Relaxed structures: amorphous Hf35Zr29Al20Si16 oxide

A learned potential made each cell by melting and quenching, and DFT then relaxed it at 0 K.

A cell of the glass, with its volume free (Al6Hf12O65Si6Zr10), relaxed in r2SCAN+rVV10:
99
Lattice="10.7294 0 0 0 10.7294 0 0 0 10.7294" pbc="T T T"
Si 4.569 9.373 0.243
Al 9.878 10.238 0.375
O 4.716 7.758 0.525
Hf 3.572 3.312 0.739
O 1.857 6.871 0.71
O 9.93 5.483 0.79
Hf 6.324 6.316 0.767
O 10.215 8.371 0.819
O 5.844 10.158 0.795
O 1.775 2.156 0.987
O 4.686 5.118 0.976
Al 1.431 8.61 0.951
Si 8.619 4.548 1.11
O 3.211 9.608 1.224
O 8.826 2.999 1.408
O 0.724 10.267 1.479
O 2.125 4.452 1.712
O 8.976 10.636 1.919
O 7.71 5.364 2.202
O 6.749 7.678 2.271
Al 1.139 2.993 2.395
Hf 6.971 9.783 2.389
O 4.282 2.657 2.464
Hf 0.967 5.967 2.504
O 1.501 8.169 2.757
Hf 8.839 1.753 2.909
Hf 10.358 9.181 3.043
O 0.035 4.259 3.154
O 9.991 7.031 3.164
O 0.044 1.757 3.262
O 7.069 0.85 3.436
Zr 3.481 8.801 3.359
O 8.374 8.936 3.631
O 5.314 9.75 3.577
Zr 8.113 6.898 3.73
Si 3.736 2.803 3.98
O 2.11 2.928 3.954
O 4.353 7.175 4.072
O 1.736 6.012 4.346
O 2.693 9.945 4.644
O 8.827 2.757 4.655
O 4.348 4.105 4.701
O 4.026 1.438 4.837
O 10.493 9.912 4.818
Zr 0.211 3.133 4.997
O 7.098 5.356 5.006
Hf 5.832 0.393 5.063
Hf 5.07 5.833 5.339
Al 8.009 3.953 5.7
O 8.594 7.536 5.679
O 6.648 2.04 5.913
O 9.695 4.652 5.882
Si 1.829 5.849 5.912
O 7.211 10.079 5.959
O 0.893 1.575 6.194
Zr 9.108 9.571 6.222
Zr 2.623 0.395 6.278
O 1.516 4.319 6.481
O 3.337 6.007 6.506
O 5.798 7.416 6.693
O 0.794 6.734 6.808
O 4.687 10.556 6.935
Al 7.539 7.176 7.018
O 8.957 0.95 7.116
O 5.413 4.716 7.111
O 2.624 9.176 7.104
Si 7.532 1.731 7.255
O 3.617 2.196 7.27
O 7.889 3.344 7.465
O 10.68 9.774 7.617
Zr 3.572 4.103 7.691
Zr 10.203 5.17 7.767
Hf 4.519 8.618 7.832
O 8.134 5.76 7.886
O 8.294 8.468 7.977
Zr 0.029 1.332 8.175
Hf 1.17 8.313 8.221
O 10.539 3.352 8.441
O 1.992 0.805 8.533
O 6.691 1.17 8.501
Zr 4.71 1.212 8.725
Hf 6.597 4.552 8.758
O 3.151 7.403 8.796
O 10.564 6.805 9.111
O 6.081 8.836 9.141
O 5.083 3.254 9.188
Si 7.654 8.766 9.443
O 5.555 6.072 9.516
O 3.995 9.957 9.539
O 2.863 4.511 9.57
O 1.415 9.182 9.993
O 10.63 0.786 10.11
O 8.431 9.946 10.153
Hf 3.449 6.257 10.392
O 7.928 7.391 10.392
O 3.832 1.505 10.541
Zr 1.999 0.451 10.601
O 7.569 4.683 10.581
Al 9.684 6.995 10.609

A cell of the glass, with its volume free (Al8Hf12O66Si5Zr10), relaxed in r2SCAN+rVV10:
101
Lattice="10.5611 0 0 0 10.5611 0 0 0 10.5611" pbc="T T T"
O 5.762 8.798 0.113
O 0.084 9.214 0.13
O 3.009 9.767 0.261
O 7.612 3.721 0.368
O 9.439 1.794 0.468
O 7.31 6.405 0.48
O 5.483 1.015 0.697
Al 7.479 8.207 0.689
O 2.512 2.157 0.83
Hf 3.917 7.983 0.968
O 7.948 10.014 0.986
Al 6.2 2.703 1.142
Si 4.094 4.559 1.107
O 4.842 6.05 1.096
O 9.233 7.685 1.329
O 1.925 7.585 1.569
Zr 0.395 2.29 1.773
O 0.691 0.259 1.913
Hf 3.038 0.461 1.936
Hf 8.963 5.691 1.872
O 4.913 3.547 2.198
Zr 0.328 8.667 2.161
Hf 6.374 10.466 2.202
O 9.758 3.867 2.368
O 2.863 4.663 2.352
O 6.724 8.112 2.374
O 4.447 9.493 2.397
O 7.189 1.947 2.474
O 0.013 6.447 2.982
O 3.869 7.192 3.048
O 7.471 5.151 3.138
Hf 5.884 6.49 3.157
O 4.421 1.286 3.272
O 1.885 1.917 3.329
Zr 1.934 6.144 3.418
O 2.2 9.832 3.378
O 9.902 1.614 3.62
Hf 8.49 3.004 3.8
Zr 3.478 3.187 3.794
Al 0.712 0.388 3.901
Al 3.484 8.715 4.006
O 10.29 9.218 4.03
O 6.482 10.506 4.198
O 4.848 4.736 4.554
O 2.09 7.708 4.748
O 2.026 4.592 4.776
O 5.707 7.547 4.774
Al 4.898 0.706 4.907
O 6.876 3 5.173
O 9.253 4.041 5.45
O 4.064 9.739 5.361
O 3.813 2.077 5.577
Si 5.927 4.241 5.626
O 0.852 0.111 5.656
Al 7.314 10.492 5.7
Hf 0.54 8.511 5.865
O 6.885 5.499 6.009
O 8.563 1.092 6.114
O 10.497 6.511 6.17
O 5.936 0.87 6.433
O 7.471 8.928 6.397
O 0.996 2.67 6.745
Zr 1.183 4.627 6.665
Zr 6.034 7.355 6.671
Hf 8.857 5.446 6.805
O 3.906 7.358 6.842
Al 3.769 9.224 7.044
Hf 10.471 1.101 7.081
O 5.422 3.627 7.055
O 2.001 8.983 7.253
O 9.754 9.203 7.327
Zr 7.274 2.303 7.355
Hf 4.161 2.054 7.567
O 7.911 7.076 7.738
O 2.636 5.345 7.807
Si 8.286 8.744 7.917
O 5.403 8.929 7.887
O 10.184 4.594 8.046
O 3.781 0.143 8.18
Si 3.652 6.513 8.243
O 7.707 4.268 8.348
O 9.008 1.962 8.491
O 5.226 6.054 8.477
O 7.619 10.246 8.598
O 2.777 2.713 8.75
O 5.89 1.791 8.756
O 0.518 0.343 8.858
O 0.679 7.407 9.039
Zr 1.637 9.1 9.277
Zr 5.575 10.344 9.327
O 3.316 7.545 9.481
O 8.564 8.367 9.59
Hf 9.328 3.628 9.74
Hf 6.473 5.134 9.797
Zr 9.268 0.104 10.031
Al 9.936 7.322 10.148
Si 2.264 3.229 10.156
O 0.672 3.355 10.382
O 5.178 3.795 10.495
O 2.915 4.657 10.509
O 9.677 5.557 10.506

A cell of the glass, with its volume free (Al6Hf12O65Si6Zr10), relaxed in r2SCAN+rVV10:
99
Lattice="10.5622 0 0 0 10.5622 0 0 0 10.5622" pbc="T T T"
O 7.436 7.353 0.06
O 7.212 1.025 0.262
O 2.783 4.248 0.314
O 0.739 0.757 0.398
O 5.055 2.939 0.355
Al 3.355 5.891 0.585
Hf 4.907 0.806 0.668
Zr 6.672 5.762 0.774
O 3.196 10.227 0.896
O 8.789 9.43 0.976
Si 9.137 3.592 1.154
Si 7.52 10.384 1.316
O 8.485 5.024 1.366
O 2.611 7.277 1.357
O 0.207 3.859 1.488
O 6.003 9.871 1.562
O 2.294 2.116 1.768
Al 1.728 0.277 1.858
O 4.536 5.481 1.974
Zr 3.756 3.462 2.139
O 0.9 9.029 2.091
O 8.579 2.656 2.305
O 5.191 2.014 2.501
O 8.014 0.266 2.824
O 2.113 5.024 2.91
O 6.764 6.121 2.857
Si 0.616 4.434 3.008
Hf 1.501 7.263 3.042
Hf 9.714 9.48 3.139
O 0.151 0.788 3.294
O 10.364 5.845 3.281
O 2.633 0.098 3.436
O 8.236 8.188 3.649
Hf 5.023 6.567 3.846
O 3.066 7.72 4.043
Hf 9.017 1.915 4.062
O 0.352 3.223 4.061
Al 5.414 1.954 4.23
O 3.397 2.784 4.186
Hf 8.379 6.042 4.166
O 5.369 8.432 4.379
Zr 6.864 9.786 4.407
O 5.033 0.289 4.516
Hf 1.745 1.6 4.47
O 0.352 8.409 4.524
O 8.329 4.025 4.786
O 7.135 1.595 4.894
Zr 3.534 9.567 4.913
O 8.963 10.357 4.954
O 3.991 5.581 5.132
O 5.549 3.381 5.223
O 6.622 6.281 5.342
O 9.388 6.737 5.747
O 2.004 0.171 5.87
Zr 3.706 3.919 6.067
Si 10.427 7.931 6.069
O 9.451 1.928 6.183
O 2.046 2.555 6.369
Hf 7.283 3.203 6.357
O 6.806 9.748 6.393
O 0.961 4.842 6.516
Si 6.29 6.195 6.921
O 1.206 7.505 6.874
O 4.102 10.011 6.876
Hf 8.529 0.04 6.993
O 9.725 8.983 7.125
Zr 0.178 3.177 7.226
O 5.949 4.638 7.311
O 5.115 7.226 7.369
O 4.402 2.494 7.477
O 8.811 4.219 7.542
Hf 2.892 0.981 7.686
O 7.571 6.593 7.829
O 7.496 1.775 7.919
O 3.327 5.095 7.911
Zr 1.106 5.946 8.148
Zr 5.49 9.386 8.195
O 0.822 1.59 8.444
Si 8.387 5.388 8.608
Al 4.047 6.661 8.682
O 7.428 9.371 8.71
O 2.137 10.059 8.834
O 9.317 0.244 9.012
O 0.708 4.106 9.019
O 9.687 6.325 9.052
Zr 4.357 3.633 9.195
Al 0.475 0.012 9.348
O 4.966 0.401 9.284
O 4.217 8.317 9.443
Al 8.251 1.591 9.522
O 2.974 2.159 9.496
O 2.423 6.694 9.569
Zr 8.878 8.366 9.618
O 7.391 4.706 9.678
O 0.336 8.77 9.875
O 4.82 5.718 10.011
O 9.32 2.776 10.31
Hf 2.384 8.706 10.341
Hf 1.266 2.709 10.422

A cell of the glass, with its volume free (Al8Hf12O66Si5Zr10), relaxed in r2SCAN+rVV10:
101
Lattice="10.6744 0 0 0 10.6744 0 0 0 10.6744" pbc="T T T"
O 1.522 0.247 0.195
O 7.081 2.924 0.198
Si 3.982 5.959 0.263
O 9.036 4.63 0.368
O 8.973 9.824 0.391
O 6.183 0.357 0.535
O 3.694 9.383 0.539
O 5.504 6.291 0.611
O 0.411 2.52 1.026
O 7.959 6.87 0.983
Zr 2.037 4 1.072
Hf 9.077 2.814 1.373
O 6.16 8.816 1.484
O 2.95 2.479 1.611
O 2.971 5.896 1.569
Zr 10.314 8.636 1.617
Al 9.124 5.738 1.765
O 0.014 6.598 1.968
Hf 1.613 1.015 2.09
Si 3.268 9.105 2.137
Zr 7.471 10.339 2.124
O 1.836 8.298 2.178
O 8.544 1.284 2.411
Hf 6.651 7.209 2.642
O 8.568 8.816 2.716
O 3.122 10.586 2.726
O 9.397 4.188 2.849
O 0.241 10.204 2.802
O 4.202 8.169 3.089
O 1.66 4.491 3.203
O 5.841 5.441 3.195
Hf 1.835 6.501 3.277
O 8.37 6.367 3.373
O 0.628 1.854 3.669
O 5.991 2.743 3.756
O 6.487 10.628 3.954
Si 6.043 4.265 4.252
O 3.449 2.229 4.415
O 6.454 8.081 4.59
Zr 9.281 5.203 4.67
O 0.312 6.74 4.72
Hf 0.012 0.18 4.79
Zr 1.786 3.069 4.807
Zr 5.156 1.289 4.873
O 3.2 6.56 4.896
O 7.467 4.361 5.145
Hf 4.53 8.284 5.151
O 9.433 9.095 5.213
O 3.858 10.143 5.272
O 5.089 4.498 5.569
Zr 7.552 9.765 5.617
O 9.089 0.915 5.68
O 0.109 4.191 5.68
Al 0.06 8.097 5.788
O 1.239 9.397 5.755
O 1.349 1.251 5.965
O 6.692 0.98 6.352
O 8.479 6.12 6.605
Zr 3.682 5.687 6.729
Hf 2.579 0.007 6.829
O 2.545 3.716 6.794
O 5.774 9.33 6.825
O 4.294 1.323 7.024
Hf 6.664 4.83 7.114
O 5.59 6.644 7.077
O 3.553 7.896 7.166
O 10.444 7.683 7.532
Hf 8.641 1.392 7.605
Hf 0.668 4.206 7.615
O 8.177 9.906 7.63
Al 5.65 0.333 7.73
O 1.853 5.958 7.712
O 10.441 2.479 7.767
O 7.845 3.317 7.853
O 4.819 4.35 7.988
Si 9.246 6.56 7.959
Al 5.154 8.159 8.017
O 2.094 9.491 8.517
O 10.264 0.204 8.56
O 9.944 5.269 8.608
O 2.419 1.202 8.681
Hf 3.536 3.023 8.703
O 6.846 1.087 8.876
Hf 1.723 7.611 8.853
O 8.397 7.406 9.027
O 4.619 10.099 9.028
O 7.11 5.285 9.134
Zr 9.345 9.253 9.224
O 1.561 3.52 9.476
O 6.028 8.129 9.547
Zr 0.47 1.696 9.635
Al 8.184 3.902 9.604
Al 2.928 10.452 9.801
O 4.689 2.02 9.926
O 9.219 2.316 9.933
O 3.311 7.002 9.863
Al 6.968 6.714 10.185
O 0.273 8.169 10.185
Si 6.221 1.694 10.276
O 3.625 4.452 10.392
Al 5.424 9.421 10.653

A cell of the glass, with its volume free (Al6Hf12O65Si6Zr10), relaxed in r2SCAN+rVV10:
99
Lattice="10.6727 0 0 0 10.6727 0 0 0 10.6727" pbc="T T T"
O 10.096 3.027 0.32
O 9.082 0.795 0.49
Zr 0.427 10.47 0.486
O 2.199 4.451 0.55
O 1.851 1.397 0.736
Zr 3.466 6.025 0.667
Hf 0.236 4.712 0.958
O 3.74 8.002 1.02
Al 6.684 7.85 1.071
O 8.286 7.097 1.224
Si 9.745 7.78 1.169
Zr 8.228 2.94 1.344
O 0.36 6.781 1.291
O 6.75 9.577 1.396
O 6.697 1.472 1.645
O 3.907 2.64 1.619
O 9.058 4.774 1.892
O 1.909 9.828 1.931
O 6.655 4.099 2.063
Si 3.315 9.065 2.112
O 9.695 9.085 2.186
O 4.304 10.43 2.221
O 6.037 7.019 2.492
Hf 2.818 1.169 2.588
O 0.799 3.802 2.723
O 3.785 5.396 2.7
Zr 6.273 0.106 2.974
Hf 4.933 3.77 2.982
Zr 7.656 5.722 3.035
O 0.748 1.145 3.069
O 9.108 2.349 3.228
Si 0.035 2.598 3.388
O 3.46 8.351 3.563
Si 9.118 8.878 3.71
O 8.597 7.369 3.862
O 7.804 9.83 4.031
O 4.242 2.245 4.138
Hf 4.682 6.696 4.127
O 5.86 5.086 4.335
O 2.674 0.145 4.461
O 10.472 9.302 4.513
O 6.872 1.904 4.645
O 8.649 4.707 4.631
O 0.184 6.424 4.906
O 5.327 10.534 4.935
O 0.182 2.481 5.018
Zr 0.763 0.377 5.114
O 5.724 8.099 5.082
Al 5.308 1.58 5.423
Zr 8.61 2.506 5.502
Si 9.733 5.493 5.542
Hf 3.701 9.273 5.52
Al 7.023 9.102 5.605
O 3.509 7.14 5.82
O 9.323 0.747 6.219
Hf 0.001 7.974 6.187
O 8.7 8.736 6.17
O 1.619 9.335 6.23
O 2.524 4.505 6.349
O 10.264 4.295 6.498
O 1.45 1.223 6.836
O 9.157 6.346 6.86
O 7.741 3.422 7.099
O 5.264 1.856 7.155
Zr 1.249 3.22 7.199
O 6.692 9.623 7.244
O 3.766 10.102 7.353
Hf 3.195 5.981 7.452
O 1.276 6.896 7.469
Hf 8.724 10.028 7.816
O 10.515 8.963 8.021
O 4.915 4.837 8.108
O 5.148 7.269 8.09
Hf 1.745 10.337 8.168
Hf 9.087 4.802 8.261
Al 4.546 0.724 8.43
O 10.142 3.065 8.445
Hf 6.243 3.312 8.486
O 8.098 1.069 8.722
O 2.277 3.638 8.807
Al 6.097 8.745 8.756
O 7.194 5.325 8.896
O 2.917 1.033 9.067
Si 5.734 6.088 9.151
O 0.128 0.586 9.276
Zr 0.81 7.429 9.372
O 2.66 6.547 9.505
O 7.773 9.313 9.473
O 5.404 10.234 9.481
Al 9.536 1.897 9.618
O 5.069 2.136 9.675
O 10.292 5.679 9.652
O 1.747 9.266 9.886
O 7.651 3.016 10.057
O 6.192 7.454 10.128
Hf 3.08 2.636 10.333
Zr 7.08 0.372 10.435
O 5.036 5.286 10.491
O 10.104 8.625 10.523

A cell of the glass, with its volume free (Al8Hf12O66Si5Zr10), relaxed in r2SCAN+rVV10:
101
Lattice="10.6666 0 0 0 10.6666 0 0 0 10.6666" pbc="T T T"
O 6.028 2.35 0.03
O 0.492 2.211 0.088
O 2.017 6.732 0.198
O 10.024 8.181 0.314
Zr 2.133 0.904 0.481
O 9.361 5.775 0.539
Al 9.823 1.201 0.673
O 8.754 2.677 0.76
Hf 5.561 9.244 0.773
O 0.423 10.48 0.865
O 7.444 8.451 0.985
Hf 4.401 3.463 1.131
O 3.485 10.218 1.22
O 0.848 4.688 1.38
Zr 0.377 6.778 1.433
Hf 3.651 6.7 1.466
O 6.327 4.156 1.68
Zr 7.121 2.036 1.781
O 2.64 2.506 1.812
Zr 9.171 9.404 1.833
O 6.435 0.082 2.2
O 9.201 0.842 2.375
O 4.711 8.232 2.369
O 3.566 4.94 2.453
O 2.165 7.687 2.499
O 10.381 8.117 2.824
O 5.186 2.565 3.015
Hf 1.749 3.917 3.015
O 7.895 6.196 3.022
Hf 3.242 9.53 3.115
O 7.941 2.835 3.494
Hf 6.927 4.643 3.556
O 8.056 9.214 3.624
O 1.395 10.327 3.596
O 10.63 3.244 3.72
Al 9.466 1.963 3.75
O 0.931 5.685 3.79
O 4.314 0.341 3.95
Al 6.566 10.23 3.997
Si 4.338 1.935 4.256
O 2.889 2.73 4.448
Hf 1.12 7.636 4.4
O 5.805 6.001 4.622
Hf 7.554 7.503 4.574
O 3.069 8.425 4.829
O 5.842 8.811 4.778
O 9.991 0.822 5.015
O 9.664 6.962 4.978
Si 0.713 10.572 5.055
O 7 0.744 5.246
Zr 10.149 4.934 5.289
O 8.015 4.809 5.367
O 0.219 9.113 5.544
O 4.95 2.262 5.729
O 3.676 4.959 5.804
Si 5.013 5.764 6.024
Al 4.43 8.847 5.986
O 1.779 0.521 6.072
Al 2.834 3.484 6.118
O 1.154 4.082 6.146
O 1.225 6.888 6.305
O 9.531 3.076 6.431
O 7.842 7.944 6.509
O 4.795 10.54 6.519
Si 5.982 1.15 6.684
O 4.909 7.252 6.723
Zr 8.8 1.089 6.858
Hf 9.945 7.699 6.95
O 7.166 2.425 7.145
O 5.886 5.078 7.227
O 9.611 5.655 7.226
O 3.158 9.023 7.376
Zr 7.899 4.352 7.46
O 9.351 9.824 7.483
O 7.07 0.085 7.619
Zr 3.05 0.443 7.595
O 2.465 2.521 7.574
Al 2.189 7.604 7.616
Hf 0.437 3.124 7.827
Al 7.625 9.08 7.888
O 4.985 1.625 8.113
O 10.386 1.249 8.184
O 3.162 6.379 8.435
O 0.742 8.216 8.426
Zr 5.344 6.622 8.784
O 8.922 8.026 8.796
O 9.262 3.671 8.891
O 6.446 8.266 8.969
O 1.882 0.025 9.271
O 1.055 4.466 9.291
O 7.119 5.673 9.315
Zr 10.515 9.834 9.318
Si 5.118 1.442 9.703
Al 2.429 5.441 9.703
O 5.345 10.563 10.003
O 3.688 2.031 10.262
Hf 8.152 7.114 10.31
O 3.942 4.962 10.524
O 8.889 10.608 10.49
Hf 10.111 3.99 10.657
O 4.83 7.459 10.657
